Relaxed crystal structures

KCd3Cl7·4H2O (P21/m), relaxed in r2SCAN+rVV10:
{"group": "P2_1/m", "cell": {"a": 6.637, "b": 15.994, "c": 6.87, "beta": 91.26}, "sites": [["K", "2e", 0.0409, 0.25, 0.6703], ["Cd", "2a", 0, 0, 0], ["Cd", "4f", 0.4955, 0.0956, 0.8304], ["O", "2e", 0.4751, 0.25, 0.3406], ["O", "2e", 0.8781, 0.25, 0.3073], ["O", "4f", 0.3164, 0.1248, 0.5472], ["H", "2e", 0.4188, 0.25, 0.2093], ["H", "2e", 0.623, 0.25, 0.3248], ["H", "4f", 0.0802, 0.7024, 0.7695], ["H", "4f", 0.2735, 0.0755, 0.4737], ["H", "4f", 0.3877, 0.1621, 0.4566], ["Cl", "2e", 0.6173, 0.25, 0.848], ["Cl", "4f", 0.1777, 0.1415, 0.0332], ["Cl", "4f", 0.1751, 0.55, 0.3293], ["Cl", "4f", 0.3315, 0.5561, 0.8265]]}

K2Pd(OH)6 (R-3), relaxed in r2SCAN+rVV10:
{"group": "R-3", "cell": {"a": 6.317, "c": 12.584}, "sites": [["Pd", "3a", 0, 0, 0], ["K", "6c", 0, 0, 0.2859], ["O", "18f", 0.2061, -0.0846, 0.0916], ["H", "18f", 0.091, -0.2265, 0.1334]]}

K3Rh(OH)6 (R-3c), relaxed in r2SCAN+rVV10:
{"group": "R-3c", "cell": {"a": 10.463, "c": 11.148}, "sites": [["Rh", "6b", 0, 0, 0], ["K", "18e", 0.3795, 0, 0.25], ["O", "36f", 0.163, 0.0136, 0.1111], ["H", "36f", 0.1554, 0.0641, 0.1809]]}

K3Co(OH)6 (R-3c), relaxed in r2SCAN+rVV10:
{"group": "R-3c", "cell": {"a": 10.393, "c": 10.902}, "sites": [["Co", "6b", 0, 0, 0], ["K", "18e", 0.3735, 0, 0.25], ["O", "36f", 0.1541, 0.0096, 0.1051], ["H", "36f", 0.147, 0.0623, 0.1753]]}

K3RhH6F12 (R-3), relaxed in r2SCAN+rVV10:
{"group": "R-3", "cell": {"a": 12.257, "c": 6.082}, "sites": [["Rh", "3a", 0, 0, 0], ["K", "9d", 0.5, 0, 0.5], ["F", "18f", -0.1539, -0.0441, 0.1713], ["F", "18f", -0.2528, -0.2153, 0.4294], ["H", "18f", -0.2129, -0.1401, 0.3374]]}

K3RhH4F10 (P-1), relaxed in r2SCAN+rVV10:
{"group": "P-1", "cell": {"a": 6.766, "b": 6.953, "c": 7.101, "alpha": 117.46, "beta": 110.57, "gamma": 102.86}, "sites": [["Rh", "1a", 0, 0, 0], ["K", "1d", 0.5, 0, 0], ["K", "1c", 0, 0.5, 0], ["K", "1b", 0, 0, 0.5], ["F", "2i", -0.0073, 0.2789, 0.2556], ["F", "2i", 0.2552, 0.0097, 0.2589], ["F", "2i", 0.2212, 0.2168, -0.0207], ["F", "2i", 0.2611, 0.4653, 0.6908], ["F", "2i", 0.6792, 0.2099, 0.4958], ["H", "2i", 0.1649, 0.4111, 0.5201], ["H", "2i", 0.5061, 0.1455, 0.4181]]}

K3RhH4F10 (P-1), relaxed in r2SCAN+rVV10:
{"group": "P-1", "cell": {"a": 6.621, "b": 7.673, "c": 9.721, "alpha": 90.21, "beta": 90.81, "gamma": 96.98}, "sites": [["K", "2i", 0.1722, 0.1925, 0.6751], ["K", "2i", 0.2323, 0.7236, 0.7141], ["K", "2i", 0.3089, 0.3413, 0.119], ["Rh", "1a", 0, 0, 0], ["Rh", "1h", 0.5, 0.5, 0.5], ["H", "2i", 0.1271, 0.5119, 0.3647], ["H", "2i", 0.1727, 0.6885, 0.0209], ["H", "2i", 0.318, 0.846, 0.4663], ["H", "2i", 0.4123, 0.9968, 0.1395], ["F", "2i", 0.005, 0.2479, 0.9395], ["F", "2i", 0.012, 0.0834, 0.1927], ["F", "2i", 0.071, 0.5318, 0.2715], ["F", "2i", 0.1877, 0.8922, 0.4752], ["F", "2i", 0.1984, 0.4684, 0.4907], ["F", "2i", 0.2902, 0.6365, 0.9816], ["F", "2i", 0.3009, 0.0236, 0.01], ["F", "2i", 0.4676, 0.4824, 0.7015], ["F", "2i", 0.4817, 0.0066, 0.2288], ["F", "2i", 0.499, 0.7592, 0.4992]]}

K2RhCl5·H2O (Pnma), relaxed in r2SCAN+rVV10:
{"group": "Pnma", "cell": {"a": 13.518, "b": 9.524, "c": 6.806}, "sites": [["K", "8d", 0.144, 0.0074, 0.6487], ["Rh", "4c", 0.1188, 0.25, 0.1703], ["Cl", "4c", 0.2477, 0.25, 0.3933], ["Cl", "4c", 0.2349, 0.25, 0.9166], ["Cl", "4c", 0.002, 0.25, 0.4284], ["Cl", "8d", 0.1161, 0.0041, 0.1689], ["O", "4c", 1.0103, 0.25, -0.047], ["H", "8d", 0.9677, 0.167, 0.9494]]}

K2PdH4F8 (P-1), relaxed in r2SCAN+rVV10:
{"group": "P-1", "cell": {"a": 6.354, "b": 8.807, "c": 6.008, "alpha": 117.89, "beta": 107.9, "gamma": 116.8}, "sites": [["Pd", "1a", 0, 0, 0], ["K", "1d", 0.5, 0, 0], ["K", "1c", 0, 0.5, 0], ["F", "2i", 0.0758, 0.2915, 0.213], ["F", "2i", 0.3824, 0.1701, 0.419], ["F", "2i", 0.3114, 0.587, 0.7833], ["F", "2i", 0.8236, 0.093, 0.515], ["H", "2i", 0.2315, 0.4657, 0.559], ["H", "2i", 0.2589, 0.0219, 0.4672]]}

K2PdH4F8 (P-1), relaxed in r2SCAN+rVV10:
{"group": "P-1", "cell": {"a": 6.503, "b": 9.829, "c": 5.566, "alpha": 120.14, "beta": 94.97, "gamma": 128.05}, "sites": [["Pd", "1a", 0, 0, 0], ["K", "1d", 0.5, 0, 0], ["K", "1e", 0.5, 0.5, 0], ["F", "2i", 0.1458, 0.3015, 0.2101], ["F", "2i", 0.3408, 0.1601, 0.4176], ["F", "2i", 0.2802, 0.5898, 0.7513], ["F", "2i", 0.8387, 0.1099, 0.5193], ["H", "2i", 0.2304, 0.4783, 0.5309], ["H", "2i", 0.2383, 0.0012, 0.4546]]}

K2PdH8F12 (P-1), relaxed in r2SCAN+rVV10:
{"group": "P-1", "cell": {"a": 6.557, "b": 7.757, "c": 7.762, "alpha": 113.31, "beta": 116.79, "gamma": 104.4}, "sites": [["Pd", "1a", 0, 0, 0], ["K", "1d", 0.5, 0, 0], ["K", "1c", 0, 0.5, 0], ["F", "2i", 0.1663, 0.3174, 0.2395], ["F", "2i", 0.2907, -0.0059, 0.231], ["F", "2i", 0.2901, 0.5938, 0.8645], ["F", "2i", 0.998, 0.3022, 0.4416], ["F", "2i", 0.1494, 0.155, -0.2429], ["F", "2i", 0.5599, 0.7765, 0.3716], ["H", "2i", 0.0852, 0.3188, 0.3625], ["H", "2i", 0.3708, 0.1247, 0.4616], ["H", "2i", 0.8188, 0.523, 0.3035], ["H", "2i", 0.7553, 0.8222, 0.3023]]}

K2PdH8F12 (P-1), relaxed in r2SCAN+rVV10:
{"group": "P-1", "cell": {"a": 7.677, "b": 7.862, "c": 9.423, "alpha": 86.55, "beta": 84.12, "gamma": 75.34}, "sites": [["K", "2i", 0.1653, 0.7573, 0.3051], ["K", "2i", 0.204, 0.2672, 0.184], ["Pd", "1a", 0, 0, 0], ["Pd", "1h", 0.5, 0.5, 0.5], ["H", "2i", 0.1576, 0.5343, 0.6444], ["H", "2i", 0.1596, 0.9458, 0.7309], ["H", "2i", 0.1655, 0.0519, 0.5101], ["H", "2i", 0.1721, 0.3411, 0.827], ["H", "2i", 0.2738, 0.5778, 0.9846], ["H", "2i", 0.3701, 0.931, 0.9536], ["H", "2i", 0.4674, 0.0931, 0.7589], ["H", "2i", 0.4828, 0.5481, 0.7828], ["F", "2i", 0.0766, 0.4664, 0.7042], ["F", "2i", 0.0951, 0.8517, 0.8321], ["F", "2i", 0.129, 0.0774, 0.4141], ["F", "2i", 0.1881, 0.5892, 0.0674], ["F", "2i", 0.1955, 0.0379, 0.6604], ["F", "2i", 0.2082, 0.2576, 0.9023], ["F", "2i", 0.2421, 0.9467, 0.0708], ["F", "2i", 0.2509, 0.6278, 0.5665], ["F", "2i", 0.402, 0.427, 0.3334], ["F", "2i", 0.4117, 0.5066, 0.8654], ["F", "2i", 0.4589, 0.917, 0.8684], ["F", "2i", 0.4859, 0.8317, 0.3085]]}

K3RhH4F10 (P-1), relaxed in r2SCAN+rVV10:
{"group": "P-1", "cell": {"a": 6.375, "b": 6.672, "c": 11.186, "alpha": 80.08, "beta": 92.43, "gamma": 92.86}, "sites": [["K", "2i", 0.2118, 0.3082, 0.766], ["K", "2i", 0.2549, 0.8976, 0.6393], ["K", "2i", 0.2691, 0.3569, 0.1537], ["Rh", "1a", 0, 0, 0], ["Rh", "1h", 0.5, 0.5, 0.5], ["H", "2i", 0.1015, 0.4108, 0.4096], ["H", "2i", 0.2155, 0.6658, 0.9565], ["H", "2i", 0.2443, 0.8452, 0.4027], ["H", "2i", 0.413, 0.0053, 0.1114], ["F", "2i", 0.9174, 0.2881, 0.9514], ["F", "2i", 0.974, 0.052, 0.1667], ["F", "2i", 0.0328, 0.3983, 0.3276], ["F", "2i", 0.0998, 0.8884, 0.404], ["F", "2i", 0.1979, 0.4238, 0.5145], ["F", "2i", 0.3097, 0.605, 0.9068], ["F", "2i", 0.3004, 0.0953, 0.002], ["F", "2i", 0.4938, 0.5744, 0.6638], ["F", "2i", 0.4698, 0.9684, 0.1944], ["F", "2i", 0.4551, 0.7908, 0.4318]]}

K3RhH4F10 (P1), relaxed in r2SCAN+rVV10:
{"group": "P1", "cell": {"a": 7.065, "b": 7.267, "c": 7.386, "alpha": 113.99, "beta": 109.92, "gamma": 116.56}, "sites": [["Rh", "1a", 0, 0, 0], ["K", "1a", 0.5027, 0.0156, -0.0651], ["K", "1a", 0.0795, 0.4802, -0.0326], ["K", "1a", -0.0498, -0.0335, 0.4732], ["F", "1a", 0.0496, 0.3159, 0.2254], ["F", "1a", 0.2612, 0.0771, 0.3062], ["F", "1a", 0.2718, 0.2281, -0.0127], ["F", "1a", 0.9596, 0.688, 0.7822], ["F", "1a", 0.7355, 0.9295, 0.7111], ["F", "1a", 0.7115, 0.7626, 1.0016], ["F", "1a", 0.171, 0.4554, 0.6274], ["F", "1a", 0.5661, 0.0213, 0.3259], ["F", "1a", 0.8679, 0.55, 0.3908], ["F", "1a", 0.5992, 0.338, 0.829], ["H", "1a", 0.1261, 0.4032, 0.4622], ["H", "1a", 0.4494, 0.0637, 0.3332], ["H", "1a", 0.8874, 0.5893, 0.5438], ["H", "1a", 0.6339, 0.5064, 0.8869]]}
